Relaxed structures: Pm-3m Ti3AlN(111) on Fm-3m Au(111)

1 cell of Ti3AlN(111) on 4 of Au(111), with [1-10] along [10-1]; the film is strained by +0.1% and +0.1% in the plane and +0.1% along its normal. The learned potential PET-MAD placed the film on the substrate, for up to three pairs of terminations. DFT then relaxed up to 6 Å on each side of the interface, with the rest of the substrate held and the rest of the film rigid, and the same atoms of each slab alone.

The strained slab of Pm-3m Ti3AlN(111) alone (5 Al, 5 N and 15 Ti atoms), relaxed in r2SCAN+rVV10:
25
Lattice="5.8147 0 0 -2.9074 5.0357 0 0 0 24" pbc="T T F"
Al 4.363 0.838 6.677
Ti 1.451 0.847 6.918
Ti -0.001 3.357 6.921
Ti 2.899 3.355 6.916
N 1.451 2.52 8.024
Al -1.456 4.197 9.149
Ti -0.001 1.678 9.213
Ti 2.91 1.677 9.209
Ti 1.453 4.199 9.212
N 4.362 0.838 10.389
Al 1.455 2.515 11.579
Ti 4.359 2.518 11.567
Ti -2.902 5.031 11.569
Ti -0.003 5.033 11.566
N -1.451 4.191 12.76
Ti 1.46 0.834 13.946
Al 4.366 0.836 13.928
Ti 0.004 3.353 13.941
Ti 2.911 3.353 13.947
N 1.458 2.514 15.151
Al -1.449 4.192 16.275
Ti 0.013 1.679 16.38
Ti 2.899 1.68 16.382
Ti 1.457 4.178 16.385
N 4.365 0.834 17.252

The interface (5 Al, 20 Au, 5 N and 15 Ti atoms), relaxed in r2SCAN+rVV10:
45
Lattice="5.8147 0 0 -2.9074 5.0357 0 0 0 35.84" pbc="T T F"
Au 0.001 1.676 7.139
Au 2.909 1.676 7.139
Au -1.452 4.194 7.139
Au 1.455 4.194 7.139
Au 1.454 2.514 9.567
Au 4.361 2.514 9.567
Au 0 5.032 9.567
Au 2.908 5.032 9.567
Au 1.454 0.839 11.938
Au 4.361 0.839 11.938
Au 0 3.357 11.938
Au 2.907 3.357 11.938
Au 2.915 1.712 14.281
Au -1.481 4.171 14.278
Au 1.493 4.172 14.276
Au 0.011 1.671 14.373
Au 0.01 5.022 16.401
Au -1.438 2.501 16.815
Au -2.898 5.022 16.849
Au 1.463 2.505 16.854
N 2.861 0.014 18.539
Ti 4.394 0.881 19.095
Ti -0.031 3.29 19.101
Al 2.865 3.369 19.065
Ti 1.353 0.884 19.155
N -0.058 1.697 20.341
Ti 5.749 0.01 21.51
Ti 1.396 2.543 21.515
Ti 4.281 2.545 21.489
Al 2.85 0.017 21.554
N 2.847 3.375 22.714
Al -0.061 1.7 23.898
Ti 2.848 1.701 23.901
Ti -1.516 4.217 23.894
Ti 1.393 4.219 23.899
N 2.844 0.022 25.077
Ti 1.39 0.865 26.247
Ti 4.298 0.863 26.246
Ti -0.065 3.38 26.247
Al 2.844 3.385 26.257
N -0.066 1.704 27.42
Ti 5.749 0.024 28.561
Ti 4.292 2.55 28.557
Ti 1.397 2.554 28.552
Al 2.845 0.031 28.733

The strained slab of Pm-3m Ti3AlN(111) alone (5 Al, 5 N and 15 Ti atoms), relaxed in r2SCAN+rVV10:
25
Lattice="5.8147 0 0 -2.9074 5.0357 0 0 0 24" pbc="T T F"
N 2.779 0.038 6.791
Ti 1.294 0.895 7.601
Ti 4.261 0.894 7.604
Ti -0.13 3.361 7.604
Al 2.778 3.395 7.719
N -0.129 1.716 8.825
Al 2.778 0.038 10.014
Ti 5.687 0.043 10.052
Ti 1.321 2.553 10.052
Ti 4.236 2.554 10.051
N 2.776 3.394 11.232
Al -0.13 1.719 12.419
Ti 2.779 1.719 12.422
Ti -1.585 4.235 12.415
Ti 1.324 4.237 12.42
N 2.775 0.041 13.598
Ti 1.32 0.884 14.768
Ti 4.228 0.881 14.767
Ti -0.134 3.398 14.768
Al 2.774 3.404 14.778
N -0.135 1.722 15.941
Ti 5.68 0.042 17.082
Ti 1.327 2.573 17.073
Ti 4.223 2.568 17.078
Al 2.775 0.049 17.253
